Relaxed point defects in Al4Zn4Ag3LiMg4O16 (P1)

Each is one defect in a periodic cell, named by the atoms that it adds and removes. Nearby atoms may have rearranged, and its site needn't be the most stable one. Unless it was free, the lattice is the bulk crystal's, which may come from another functional.

O in place of one Li atom (Ag6Al8LiMg8O33Zn8, charge -3), loosely relaxed in r2SCAN:
64
Lattice="6.627 -0.3018 7.578 6.6327 7.5982 0.0049 -6.6747 7.5883 0.0044" pbc="T T T"
O -3.781 10.28 0.13
O -0.958 10.193 0.263
O 2.435 10.111 0.504
O -4.417 5.72 0.694
Ag -2.477 6.939 0.657
Al 0.807 6.865 0.71
Ag 4.202 6.987 0.686
O -0.52 13.368 0.739
Al 0.873 14.455 0.691
O -0.517 5.708 0.776
O 2.198 5.786 0.775
Al -2.444 10.127 1.229
Al 4.188 10.152 1.191
Li 0.736 9.94 1.289
O -0.642 2.578 1.486
O 0.748 8.011 2.058
O 7.621 7.706 2.203
O 4.019 8.634 2.179
O 4.233 3.98 2.253
O -2.503 8.675 2.251
O 3.992 11.593 2.258
Mg -0.694 4.466 2.353
Mg 5.862 5.037 2.515
Zn 2.352 12.517 2.527
Zn 2.554 4.968 2.565
Zn 5.986 8.623 2.753
O 0.711 11.418 2.954
Mg 2.407 8.174 3.096
Mg 2.558 0.471 3.229
Zn -0.861 7.953 3.19
O 1.02 4.058 3.259
O -1.137 6.101 3.811
O 5.486 6.41 3.816
O 2.724 6.442 3.882
O 2.746 13.834 3.97
Ag 4.209 3.103 4.441
Ag 4.171 10.582 4.37
Al 0.769 10.481 4.453
O -0.544 9.324 4.575
O 2.175 9.44 4.565
O 6.174 9.494 4.593
Al 7.601 10.524 4.573
O 8.921 9.362 4.677
Al 4.138 6.365 4.921
Ag 7.362 6.215 4.989
Al 4.174 13.682 4.987
Ag 0.779 6.078 5.12
O 7.465 3.909 5.897
O 4.078 4.938 5.926
O 10.862 7.516 6.035
O 4.145 12.257 6.046
O 4.165 7.728 6.051
O 7.591 11.45 6.068
Mg 5.869 8.637 6.318
Mg 5.775 1.121 6.424
Zn 2.431 8.629 6.386
Zn 9.216 8.601 6.521
Zn 5.746 4.207 6.837
O 7.453 7.576 6.847
O 0.762 7.655 6.876
O 4.616 2.621 6.981
Mg 2.703 3.937 7.031
Mg 9.116 4.123 6.971
Zn 5.861 11.684 6.956

O in place of one Li atom (Ag6Al8LiMg8O33Zn8, charge -2, atomic moments summing to 0.9 μB), loosely relaxed in r2SCAN:
64
Lattice="6.627 -0.3018 7.578 6.6327 7.5982 0.0049 -6.6747 7.5883 0.0044" pbc="T T T"
O -3.775 10.286 0.11
O -0.955 10.203 0.275
O 2.579 10.195 0.355
Ag 4.176 7.001 0.647
O -4.446 5.768 0.717
Ag -2.477 6.933 0.691
Al 0.836 6.882 0.7
O -0.554 13.381 0.746
Al 0.831 14.477 0.697
O -0.506 5.743 0.767
O 2.205 5.778 0.77
Li 0.815 9.952 1.23
Al -2.452 10.136 1.229
Al 4.2 10.161 1.247
O -0.612 2.631 1.703
O 0.795 8.037 2.04
O 7.551 7.744 2.199
O 4.011 8.639 2.19
O -2.53 8.679 2.236
O 4.211 3.963 2.284
O 3.988 11.615 2.271
Mg -0.74 4.626 2.413
Mg 5.85 4.999 2.508
Zn 2.339 12.543 2.53
Zn 2.53 4.932 2.556
Zn 5.872 8.381 2.914
O 0.735 11.409 2.91
Zn -0.863 7.99 3.102
Mg 2.417 8.125 3.138
Mg 2.516 0.5 3.191
O 0.96 4.104 3.279
O -1.16 6.165 3.789
O 5.477 6.387 3.826
O 2.733 6.386 3.904
O 2.715 13.872 3.942
Al 0.796 10.485 4.417
Ag 4.161 10.595 4.384
Ag 4.219 3.026 4.501
O -0.536 9.34 4.508
O 2.184 9.422 4.571
O 8.889 9.394 4.639
O 6.14 9.459 4.59
Al 7.544 10.529 4.559
Ag 7.364 6.214 5.018
Al 4.133 6.29 4.952
Al 4.14 13.708 4.951
Ag 0.756 6.07 5.092
O 7.494 3.937 5.844
O 4.091 4.828 5.95
O 10.835 7.543 5.995
O 4.126 12.287 6.013
O 4.175 7.653 6.076
O 7.51 11.451 6.057
Mg 5.837 0.991 6.276
Mg 5.849 8.633 6.341
Zn 2.462 8.614 6.387
Zn 9.198 8.598 6.454
Zn 5.814 4.23 6.831
O 7.469 7.606 6.845
Mg 9.122 4.127 6.949
O 0.789 7.63 6.851
Mg 2.566 4.058 7.015
Zn 5.799 11.698 6.96
O 5.093 2.475 7.249

O in place of one Ag atom (Ag5Al8Li2Mg8O33Zn8, charge -1), loosely relaxed in r2SCAN:
64
Lattice="6.627 -0.3018 7.578 6.6327 7.5982 0.0049 -6.6747 7.5883 0.0044" pbc="T T T"
O -1.086 2.615 0.17
O -1.048 10.25 0.241
O -3.926 10.332 0.207
O 2.626 10.296 0.212
Ag 4.185 6.962 0.63
Al 0.729 14.464 0.642
Ag -2.505 6.932 0.684
Al 0.812 6.93 0.713
O 2.128 13.399 0.747
O -0.521 5.777 0.765
O 2.178 5.827 0.82
O -0.591 13.302 0.867
Li 0.777 2.281 1.128
Li 0.787 9.968 1.233
Al 4.096 10.138 1.196
Al -2.508 10.154 1.247
O 7.396 7.99 2.045
O 0.79 8.09 2.048
O -2.566 8.672 2.211
O 4.068 8.675 2.195
O 4.127 3.934 2.342
O 4.135 11.549 2.25
Mg -0.801 4.907 2.514
Zn 2.41 12.472 2.493
Zn 2.405 4.891 2.604
Mg 5.82 4.86 2.56
O 0.783 3.742 2.847
O 0.782 11.369 2.902
Mg 2.442 0.465 3.093
Mg 2.428 8.041 3.145
Zn -0.865 8.054 3.146
Zn 5.742 8.059 3.11
O -1.176 6.269 3.834
O 5.506 6.245 3.904
O 2.73 6.293 3.914
O 2.694 13.864 3.876
Al 0.806 10.48 4.435
Al 7.413 10.487 4.406
Ag 4.104 2.964 4.507
O 2.207 9.428 4.5
O 6.036 9.387 4.537
O 8.777 9.373 4.517
Ag 4.154 10.668 4.452
O -0.577 9.408 4.563
Al 4.114 13.795 4.95
Al 4.102 6.177 4.983
Ag 7.447 6.173 5.109
O 7.483 3.917 5.881
O 7.406 11.453 5.865
O 4.104 4.729 6.021
O 4.221 7.59 6.049
O 10.724 7.629 6.006
O 4.083 12.362 6.015
Mg 5.8 0.97 6.286
Zn 9.089 8.649 6.339
Mg 5.836 8.657 6.342
Zn 2.72 8.776 6.26
O 0.294 6.92 6.452
Zn 5.795 4.124 6.921
Mg 2.389 4.175 6.893
O 7.438 7.656 6.86
Zn 5.805 11.769 6.912
Mg 9.108 4.211 6.978
O 1.058 8.115 7.062

O in place of one Ag atom (Ag5Al8Li2Mg8O33Zn8, charge -3), loosely relaxed in r2SCAN:
64
Lattice="6.627 -0.3018 7.578 6.6327 7.5982 0.0049 -6.6747 7.5883 0.0044" pbc="T T T"
O -1.116 2.646 0.192
O -3.96 10.108 0.19
O -1.027 10.144 0.176
O 2.572 10.274 0.218
Ag -2.558 6.997 0.489
O -0.528 5.752 0.745
Al 0.814 6.866 0.661
O 2.191 5.78 0.756
Ag 4.167 6.946 0.774
Al 0.724 14.523 0.794
O -0.588 13.345 0.861
O 2.055 13.41 0.955
Li 0.834 2.354 1.088
Al -2.495 10.04 1.183
Al 4.053 10.19 1.184
Li 0.803 9.901 1.298
O 4.135 3.947 2.044
O 0.83 7.98 2.045
O 7.467 8.191 2.047
O -2.528 8.57 2.163
O 4.003 8.757 2.196
O 4.097 11.57 2.27
Zn 2.478 4.799 2.499
Mg -0.835 4.888 2.452
Zn 2.354 12.432 2.637
Mg 5.766 4.838 2.685
O 0.789 11.269 2.828
O 0.79 3.799 2.882
Zn -0.85 8.049 3.129
Zn 5.757 8.346 3.076
Mg 2.49 0.525 3.153
Mg 2.464 8.022 3.214
O 5.485 6.58 3.641
O 2.813 6.148 3.867
O -1.174 6.2 3.89
O 2.689 13.898 3.958
O 1.973 9.382 4.532
Al 0.45 10.598 4.489
Ag 3.863 10.552 4.476
Al 7.46 10.553 4.451
O 5.555 4.345 4.634
O -0.66 9.236 4.59
O 8.779 9.417 4.563
O 5.998 9.59 4.576
Al 4.324 5.93 4.9
Ag 0.87 6.224 5.037
Al 4.094 13.746 5.023
Ag 7.315 6.034 5.075
O 4.156 7.592 5.815
O 7.413 11.583 5.898
O 7.6 3.767 6.042
O 4.122 12.288 6.038
O 10.737 7.547 6.109
Mg 5.776 8.576 6.241
Mg 5.746 1.004 6.343
Zn 2.435 8.521 6.253
Zn 9.093 8.639 6.314
O 3.89 4.991 6.383
Zn 5.697 4.154 6.725
O 7.428 7.608 6.805
O 0.705 7.596 6.891
Mg 9.191 4.061 7.033
Zn 5.776 11.703 7.017
Mg 2.328 4.203 7.075

O in place of one Ag atom (Ag5Al8Li2Mg8O33Zn8, charge -2, atomic moments summing to 0.9 μB), loosely relaxed in r2SCAN:
64
Lattice="6.627 -0.3018 7.578 6.6327 7.5982 0.0049 -6.6747 7.5883 0.0044" pbc="T T T"
O -1.107 2.673 0.164
O -3.966 10.127 0.184
O -1.026 10.154 0.188
O 2.566 10.263 0.215
Ag -2.618 6.891 0.501
Al 0.815 6.867 0.646
O -0.545 5.759 0.712
Ag 4.158 6.939 0.73
O 2.18 5.763 0.771
Al 0.699 14.525 0.799
O -0.599 13.332 0.9
O 2.037 13.406 0.959
Li 0.838 2.366 1.119
Al -2.501 10.031 1.18
Al 4.059 10.195 1.162
Li 0.78 9.899 1.283
O 0.823 7.988 2.029
O 7.471 8.198 2.04
O 4.126 3.892 2.117
O -2.531 8.509 2.097
O 4.035 8.752 2.163
O 4.088 11.581 2.246
Mg -0.835 4.896 2.44
Zn 2.48 4.789 2.522
Mg 5.728 4.826 2.729
Zn 2.353 12.439 2.651
O 0.781 3.807 2.879
O 0.774 11.28 2.888
Mg 2.49 7.987 3.141
Zn -0.859 8.058 3.12
Zn 5.773 8.365 3.058
Mg 2.49 0.535 3.155
O 5.49 6.611 3.685
O -1.186 6.216 3.868
O 2.806 6.168 3.884
O 2.677 13.907 3.958
Al 7.461 10.557 4.446
O 2.092 9.298 4.525
Al 0.684 10.436 4.465
Ag 3.928 10.593 4.455
O -0.613 9.274 4.57
O 8.795 9.439 4.558
O 6.009 9.58 4.575
O 5.374 4.498 4.756
Al 4.278 6.015 4.943
Ag 7.287 5.982 5.019
Ag 0.837 6.216 5.019
Al 4.091 13.757 5.013
O 7.632 3.786 5.943
O 4.177 7.598 5.914
O 7.391 11.587 5.894
O 4.119 12.302 6.036
O 10.752 7.564 6.091
Mg 5.753 1.015 6.322
Zn 2.442 8.491 6.3
Mg 5.812 8.595 6.251
Zn 9.092 8.632 6.3
O 3.848 5.044 6.46
Zn 5.727 4.137 6.726
O 7.44 7.589 6.781
O 0.702 7.589 6.886
Mg 9.186 4.072 7.018
Zn 5.762 11.712 7.026
Mg 8.906 11.772 7.094

O in place of one Mg atom (Ag6Al8Li2Mg7O33Zn8, charge +2), loosely relaxed in r2SCAN:
64
Lattice="6.627 -0.3018 7.578 6.6327 7.5982 0.0049 -6.6747 7.5883 0.0044" pbc="T T T"
O -3.986 10.347 0.246
O -1.073 10.283 0.267
O 2.734 10.345 0.254
Ag 4.146 6.999 0.457
Ag -2.556 6.889 0.615
O -0.967 3.141 0.72
O -0.532 5.928 0.723
Al 0.865 6.982 0.701
Al 0.847 14.439 0.738
O -0.585 13.398 0.806
O 2.26 5.883 0.866
O 2.172 13.288 0.902
Li 0.784 2.435 1.217
Li 0.755 10.066 1.33
Al -2.548 10.161 1.265
Al 4.127 10.21 1.352
O 7.441 8.094 1.993
O 0.833 8.16 2.01
O 4.085 8.623 2.151
O -2.599 8.653 2.205
Mg -0.805 4.679 2.257
O 4.105 3.869 2.484
Mg 5.766 4.909 2.526
Zn 2.439 4.93 2.647
Zn 2.326 12.42 2.619
O 4.013 11.442 2.667
O 0.861 3.819 2.901
O 0.693 11.401 2.922
Zn -0.863 8.079 2.969
Mg 2.402 0.527 3.125
Mg 2.429 8.113 3.131
Zn 5.79 8.125 3.076
O -1.073 6.182 3.742
O 5.331 6.335 3.801
O 2.641 13.922 3.872
O 2.488 6.362 4.072
O -0.546 9.392 4.419
Ag 4.227 2.508 4.496
Al 0.76 10.543 4.464
Al 7.456 10.63 4.458
O 2.194 1.902 4.608
O 2.133 9.445 4.583
O 6.147 9.447 4.584
Ag 4.137 10.221 4.585
Al 4.095 13.615 4.765
Al 4.03 6.208 5.002
Ag 7.273 6.201 5.02
Ag 0.389 6.642 5.191
O 10.799 7.7 5.63
O 7.451 4.003 5.874
O 4.089 4.68 5.909
O 7.42 11.666 5.879
O 4.066 12.345 5.979
O 4.217 7.65 6.051
O 12.013 7.454 6.392
Mg 5.873 8.643 6.397
Zn 2.552 8.714 6.411
Zn 9.065 8.755 6.44
O 1.326 7.306 6.799
O 7.531 7.655 6.808
Mg 2.447 4.204 6.933
Zn 5.759 4.166 6.884
Zn 5.765 11.759 6.929
Mg 9.074 4.221 6.971

O in place of one Mg atom (Ag6Al8Li2Mg7O33Zn8, charge -2), loosely relaxed in r2SCAN:
64
Lattice="6.627 -0.3018 7.578 6.6327 7.5982 0.0049 -6.6747 7.5883 0.0044" pbc="T T T"
O -1.038 10.244 0.237
O -3.928 10.277 0.187
O 2.563 10.215 0.284
Ag 4.259 7.147 0.399
Ag -2.545 6.911 0.629
O -0.54 5.761 0.68
Al 0.816 6.886 0.655
Al 0.852 14.461 0.726
O 2.201 5.808 0.752
O 2.153 13.286 0.79
O -0.556 13.392 0.815
Li 1.099 2.121 1.128
O -0.614 2.812 1.159
Li 0.757 9.938 1.236
Al -2.507 10.128 1.234
Al 4.092 10.122 1.238
O 0.783 8.032 1.993
O 7.537 7.977 2.114
O -2.589 8.631 2.169
O 4.075 8.617 2.179
O 4.137 3.927 2.3
Mg -0.795 4.653 2.312
O 4.001 11.51 2.314
Zn 2.465 4.922 2.538
Mg 5.8 4.884 2.504
Zn 2.33 12.411 2.532
O 0.717 11.354 2.884
O 0.898 3.842 2.977
Zn 5.802 8.128 3.049
Zn -0.895 7.983 3.084
Mg 2.411 8.077 3.084
Mg 2.522 0.472 3.228
O -1.197 6.096 3.713
O 5.453 6.289 3.83
O 2.66 6.339 3.892
O 2.659 13.806 3.851
O -0.59 9.35 4.357
Al 0.751 10.415 4.403
Ag 4.141 10.546 4.449
O 2.176 9.389 4.506
O 6.108 9.407 4.536
Al 7.476 10.525 4.462
O 8.834 9.43 4.596
Ag 4.267 2.849 4.662
Al 4.063 6.233 4.931
Al 4.085 13.687 4.89
Ag 7.392 6.176 5.047
Ag 0.429 6.472 5.178
O 7.497 3.91 5.814
O 4.018 4.784 5.944
O 10.626 7.515 5.863
O 7.423 11.522 5.912
O 4.192 7.632 6
O 4.098 12.27 5.981
Zn 2.503 8.625 6.305
Mg 5.813 8.656 6.322
Zn 9.138 8.584 6.386
Zn 5.794 4.273 6.705
O 7.406 7.625 6.811
Mg 2.433 4.093 6.947
Mg 9.109 4.155 6.939
O 1.049 7.563 6.917
Zn 5.787 11.773 6.944
O 5.228 2.508 7.422

O in place of one Mg atom (Ag6Al8Li2Mg7O33Zn8, charge -4), loosely relaxed in r2SCAN:
64
Lattice="6.627 -0.3018 7.578 6.6327 7.5982 0.0049 -6.6747 7.5883 0.0044" pbc="T T T"
O -1.356 2.622 0.056
O -3.815 10.184 0.163
O -0.892 10.524 0.215
O 2.48 10.231 0.469
Ag 3.879 6.949 0.71
O 1.974 13.223 0.696
Al 0.763 14.556 0.733
O -0.629 5.617 0.829
O 1.936 5.835 0.78
Ag -2.907 6.809 0.755
Al 0.468 7.02 0.783
O -1.338 8.165 0.834
O -0.691 13.593 0.819
Al -2.338 10.05 1.188
Li 0.732 9.935 1.329
Al 4.037 10.1 1.278
O 4.12 4.128 1.956
O 7.419 8.021 2.098
Li 2.009 1.781 2.157
O 0.847 8.033 2.202
O 4.153 8.656 2.292
Mg 5.803 4.931 2.433
O 4.106 11.464 2.377
Zn 2.39 4.867 2.467
Zn 2.345 12.386 2.493
Mg -0.841 4.814 2.55
O -2.828 9.189 2.661
O 0.662 11.321 2.905
O 0.811 3.759 3.02
Zn -1.158 8.143 2.968
Mg 2.491 8.088 3.195
Zn 5.879 8.112 3.213
O -1.311 6.274 3.803
O 2.72 6.25 3.849
O 5.481 6.227 3.856
O 2.559 13.592 3.937
Ag 4.184 3.145 4.293
Al 0.725 10.437 4.448
O -0.594 9.301 4.574
O 2.167 9.44 4.565
Ag 4.182 10.567 4.592
Al 7.385 10.637 4.639
O 6.145 9.39 4.728
Al 4.098 6.173 4.944
Ag 0.69 6.412 4.893
Al 3.948 13.763 4.931
Ag 7.408 6.23 5.115
O 8.867 10.027 5.284
O 4.101 7.674 5.825
O 7.188 11.904 5.85
O 7.398 3.853 5.905
O 4.035 4.744 5.987
O 10.712 7.566 6.021
O 3.944 12.361 6.048
Mg 5.737 0.983 6.327
Zn 2.447 8.567 6.364
Zn 9.088 8.56 6.498
Mg 5.72 8.594 6.563
Mg 2.31 3.926 6.781
O 0.751 7.654 6.846
Zn 5.719 4.103 6.933
O 7.427 7.623 6.862
Zn 5.631 11.968 6.991
Mg 9.008 4.11 7.051

O in place of one Mg atom (Ag6Al8Li2Mg7O33Zn8, charge +1, atomic moments summing to 0.9 μB), loosely relaxed in r2SCAN:
64
Lattice="6.627 -0.3018 7.578 6.6327 7.5982 0.0049 -6.6747 7.5883 0.0044" pbc="T T T"
O -3.988 10.339 0.234
O 2.746 10.325 0.237
O -1.068 10.28 0.26
Ag 4.146 6.984 0.518
Ag -2.612 6.921 0.609
O -0.943 3.111 0.695
O -0.554 5.929 0.73
Al 0.842 6.981 0.706
Al 0.858 14.44 0.741
O -0.568 13.392 0.803
O 2.224 5.872 0.859
O 2.155 13.26 0.901
Li 0.793 2.414 1.211
Li 0.759 10.043 1.319
Al -2.55 10.169 1.251
Al 4.14 10.215 1.337
O 7.45 8.082 2.006
O 0.829 8.15 2.027
O 4.09 8.636 2.154
O -2.597 8.671 2.199
Mg -0.813 4.681 2.254
O 4.105 3.912 2.419
Mg 5.781 4.903 2.517
Zn 2.424 4.927 2.641
O 4.008 11.486 2.587
Zn 2.317 12.411 2.627
O 0.851 3.803 2.905
O 0.691 11.374 2.925
Zn -0.883 8.088 2.989
Mg 2.422 0.537 3.137
Mg 2.443 8.12 3.142
Zn 5.787 8.129 3.092
O -1.083 6.183 3.75
O 5.348 6.316 3.8
O 2.643 13.918 3.871
O 2.506 6.353 4.056
O -0.566 9.381 4.428
Ag 4.244 2.679 4.514
Al 0.765 10.502 4.468
Al 7.447 10.58 4.454
O 2.146 9.422 4.583
O 6.13 9.413 4.579
O 8.836 9.48 4.606
Ag 4.15 10.42 4.616
Al 4.093 13.635 4.783
Al 4.04 6.209 4.996
Ag 7.286 6.2 5.038
Ag 0.386 6.669 5.198
O 10.781 7.678 5.656
O 7.445 3.987 5.867
O 4.085 4.689 5.921
O 7.417 11.627 5.874
O 4.233 7.625 6.045
O 4.051 12.375 6.011
O 11.999 7.403 6.421
Mg 5.861 8.644 6.377
Zn 2.592 8.706 6.381
Zn 9.098 8.728 6.414
O 1.353 7.304 6.811
O 7.524 7.666 6.82
Mg 2.439 4.187 6.932
Zn 5.764 4.17 6.895
Zn 5.769 11.761 6.925
Mg 9.058 4.215 6.977

O in place of one Mg atom (Ag6Al8Li2Mg7O33Zn8, charge -1, atomic moments summing to 0.9 μB), loosely relaxed in r2SCAN:
64
Lattice="6.627 -0.3018 7.578 6.6327 7.5982 0.0049 -6.6747 7.5883 0.0044" pbc="T T T"
O -1.047 10.247 0.245
O -3.915 10.275 0.188
O 2.559 10.24 0.278
Ag 4.209 7.127 0.381
Ag -2.553 6.889 0.646
O -0.537 5.775 0.689
Al 0.827 6.885 0.667
Al 0.838 14.452 0.71
O 2.222 5.815 0.77
O 2.146 13.284 0.773
O -0.584 13.403 0.798
Li 1.067 2.079 1.029
O -0.608 2.838 1.152
Li 0.769 9.971 1.245
Al 4.087 10.145 1.24
Al -2.51 10.129 1.254
O 0.808 8.053 1.991
O 7.511 7.984 2.082
O 4.078 8.623 2.148
O -2.586 8.633 2.206
Mg -0.792 4.661 2.312
O 3.998 11.523 2.334
O 4.143 3.872 2.399
Mg 5.791 4.889 2.499
Zn 2.324 12.428 2.525
Zn 2.475 4.913 2.569
O 0.712 11.357 2.892
O 0.89 3.868 2.986
Zn -0.866 7.989 3.023
Zn 5.79 8.144 3.044
Mg 2.44 8.082 3.091
Mg 2.462 0.481 3.199
O -1.187 6.132 3.72
O 5.452 6.304 3.807
O 2.652 13.837 3.846
O 2.648 6.345 3.909
O -0.501 9.306 4.41
Al 0.809 10.447 4.416
O 2.217 9.407 4.517
Ag 4.174 10.581 4.468
Al 7.452 10.565 4.468
O 6.112 9.412 4.552
O 8.818 9.458 4.616
Ag 4.265 2.395 4.681
Al 4.072 6.184 4.916
Al 4.075 13.729 4.876
Ag 7.368 6.173 5.033
Ag 0.387 6.565 5.18
O 7.501 3.923 5.827
O 4.053 4.663 5.835
O 10.637 7.606 5.837
O 7.409 11.58 5.902
O 4.205 7.564 6.023
O 4.086 12.337 5.991
Zn 2.552 8.612 6.307
Mg 5.8 8.637 6.332
Zn 9.075 8.582 6.435
Zn 5.789 4.294 6.708
O 7.401 7.61 6.814
Mg 2.448 4.107 6.909
O 1.067 7.568 6.905
Zn 5.774 11.765 6.942
Mg 9.108 4.158 6.951
O 5.221 2.527 7.428

O in place of one Mg atom (Ag6Al8Li2Mg7O33Zn8, charge -3, atomic moments summing to 0.9 μB), loosely relaxed in r2SCAN:
64
Lattice="6.627 -0.3018 7.578 6.6327 7.5982 0.0049 -6.6747 7.5883 0.0044" pbc="T T T"
O -1.35 2.64 0.045
O -3.837 10.206 0.224
O -0.898 10.571 0.228
O 2.485 10.222 0.456
Ag 3.94 6.999 0.692
O 1.974 13.224 0.679
Al 0.751 14.557 0.716
O -0.607 5.683 0.814
O 2.05 5.753 0.777
Ag -2.93 6.833 0.8
Al 0.666 6.901 0.786
O -0.694 13.574 0.805
O -1.551 8.355 0.944
Al -2.335 10.033 1.216
Li 0.728 9.949 1.309
Al 4.045 10.105 1.27
Li 1.86 1.905 2.023
O 7.391 8.04 2.067
O 4.184 4.039 2.152
O 0.846 7.98 2.174
O 4.141 8.666 2.298
Mg 5.862 4.942 2.435
O 4.123 11.48 2.356
Mg -0.827 4.827 2.532
Zn 2.424 4.844 2.499
Zn 2.36 12.387 2.483
O 3.75 1.61 2.757
O 0.695 11.315 2.899
O 0.827 3.729 2.994
Zn -1.109 8.125 2.967
Mg 2.485 8.092 3.204
Zn 5.877 8.111 3.215
O -1.295 6.286 3.792
O 2.734 6.251 3.842
O 5.499 6.229 3.864
O 2.571 13.614 3.91
Ag 4.026 3.048 4.263
Al 0.726 10.451 4.446
O -0.649 9.363 4.536
O 2.145 9.421 4.596
Ag 4.171 10.556 4.56
Al 7.368 10.613 4.621
O 6.133 9.369 4.755
Al 4.112 6.156 4.94
Ag 0.701 6.405 4.9
Al 3.956 13.773 4.913
Ag 7.45 6.297 5.093
O 8.858 9.991 5.281
O 7.208 11.89 5.821
O 7.393 3.873 5.894
O 4.05 4.657 5.902
O 4.096 7.614 5.894
O 10.709 7.579 6.008
O 3.954 12.36 6.015
Mg 5.74 1.004 6.307
Zn 2.458 8.568 6.4
Zn 9.075 8.534 6.527
Mg 5.692 8.599 6.614
Mg 2.304 3.924 6.786
O 0.747 7.66 6.828
Zn 5.728 4.121 6.935
O 7.392 7.611 6.924
Zn 5.645 11.975 6.949
Mg 9.029 4.078 6.986

O in place of one Zn atom (Ag6Al8Li2Mg8O33Zn7, charge +2), loosely relaxed in r2SCAN:
64
Lattice="6.627 -0.3018 7.578 6.6327 7.5982 0.0049 -6.6747 7.5883 0.0044" pbc="T T T"
O -1.097 2.674 0.189
Ag 4.138 7.145 0.336
O 2.434 10.101 0.33
O -3.988 10.291 0.277
O -1.09 10.307 0.287
O -0.531 5.914 0.677
Ag -2.66 6.878 0.687
O 2.035 13.28 0.718
Al 0.751 14.497 0.682
O 2.244 5.844 0.834
Al 0.882 6.934 0.839
O -0.699 13.462 0.789
Al 4.125 10.056 1.227
Li 0.843 2.393 1.27
Al -2.548 10.13 1.296
Li 0.615 10 1.424
O 7.432 8.048 2.029
O 0.834 8.1 2.148
O -2.532 8.617 2.231
O 4.102 8.609 2.211
O 4.024 11.521 2.169
Mg -0.882 4.878 2.336
O 4.125 3.828 2.523
Mg 5.773 4.912 2.538
Zn 2.356 12.498 2.525
Zn 2.436 4.872 2.592
O 0.726 3.838 2.806
O 0.741 11.413 2.9
Mg 2.422 0.482 3.112
Zn -0.842 8.044 3.148
Zn 5.791 8.052 3.127
Mg 2.483 8.093 3.232
O -1.172 6.199 3.733
O 5.53 6.263 3.945
O 2.681 13.892 3.889
O 2.733 6.288 3.95
O 2.179 1.969 4.358
Ag 4.139 10.605 4.411
Al 7.391 10.576 4.358
Ag 4.114 2.385 4.514
O 6.082 9.409 4.543
Al 0.833 10.59 4.456
O -0.553 9.492 4.575
O 2.174 9.459 4.622
Al 4.13 13.767 4.895
Al 4.128 6.13 5.024
Ag 0.706 6.193 5.04
Ag 7.459 6.298 5.152
O 7.355 11.543 5.837
O 7.476 4.025 5.891
O 4.069 4.595 5.944
O 11.042 7.636 5.871
O 4.066 12.333 5.961
O 4.194 7.568 6.101
Mg 5.966 1.072 6.359
Zn 2.528 8.618 6.411
Mg 5.761 8.751 6.352
Mg 2.377 4.072 6.845
O 0.863 7.628 6.834
Zn 5.771 4.188 6.877
Zn 5.739 11.784 6.933
Mg 9.106 4.178 6.989
O 7.568 7.905 7.044
O 8.921 8.513 7.066

O in place of one Zn atom (Ag6Al8Li2Mg8O33Zn7, charge -2), loosely relaxed in r2SCAN:
64
Lattice="6.627 -0.3018 7.578 6.6327 7.5982 0.0049 -6.6747 7.5883 0.0044" pbc="T T T"
O -1.076 10.215 0.224
O 2.748 10.3 0.21
O -0.907 2.468 0.346
O -4.022 10.228 0.255
Ag -2.524 6.939 0.544
Ag 4.068 6.963 0.703
Al 0.781 14.513 0.741
O 2.067 5.794 0.825
Al 0.864 7.078 0.772
O -0.583 13.404 0.831
O 2.134 13.396 0.843
Li 0.785 2.341 1.221
Al -2.542 10.1 1.212
Li 0.865 10.064 1.215
Al 4.232 10.158 1.196
O -0.619 6.342 1.288
O 0.992 8.321 2.023
O 7.48 8.041 2.102
O -2.542 8.562 2.137
O 4.142 3.944 2.215
O 4.175 8.703 2.221
O 4.148 11.553 2.289
Mg -0.792 4.879 2.52
Mg 5.814 4.893 2.544
Zn 2.479 4.913 2.624
Zn 2.427 12.46 2.584
O 0.836 3.806 2.949
O 0.768 11.356 2.85
Zn -0.747 7.868 2.98
Mg 2.554 8.226 3.136
Mg 2.489 0.445 3.168
Zn 5.798 8.072 3.16
O 2.712 6.466 3.827
O 5.456 6.253 3.914
O -1.14 6.167 4.001
O 2.717 13.86 3.954
Ag 4.483 2.748 4.41
Al 0.843 10.453 4.391
O -0.417 9.185 4.49
Al 7.502 10.493 4.477
Ag 4.201 10.681 4.509
O 6.1 9.422 4.562
O 8.839 9.358 4.561
O 2.277 9.462 4.559
Al 4.031 6.115 5.008
O 3.405 4.353 5.058
Ag 0.857 6.107 5.1
Al 4.09 13.765 5.061
Ag 7.299 6.003 5.327
O 7.585 3.88 5.771
O 4.122 7.695 5.973
O 7.391 11.462 5.967
O 10.832 7.621 6.078
O 4.04 12.346 6.135
Zn 2.441 8.642 6.333
Mg 5.803 8.64 6.316
Mg 5.879 1.062 6.368
Zn 9.165 8.651 6.361
O 4.154 5.267 6.642
O 7.458 7.7 6.845
Mg 2.511 4.164 6.899
O 0.823 7.603 6.861
Mg 9.008 4.13 7.01
Zn 5.745 11.741 6.99
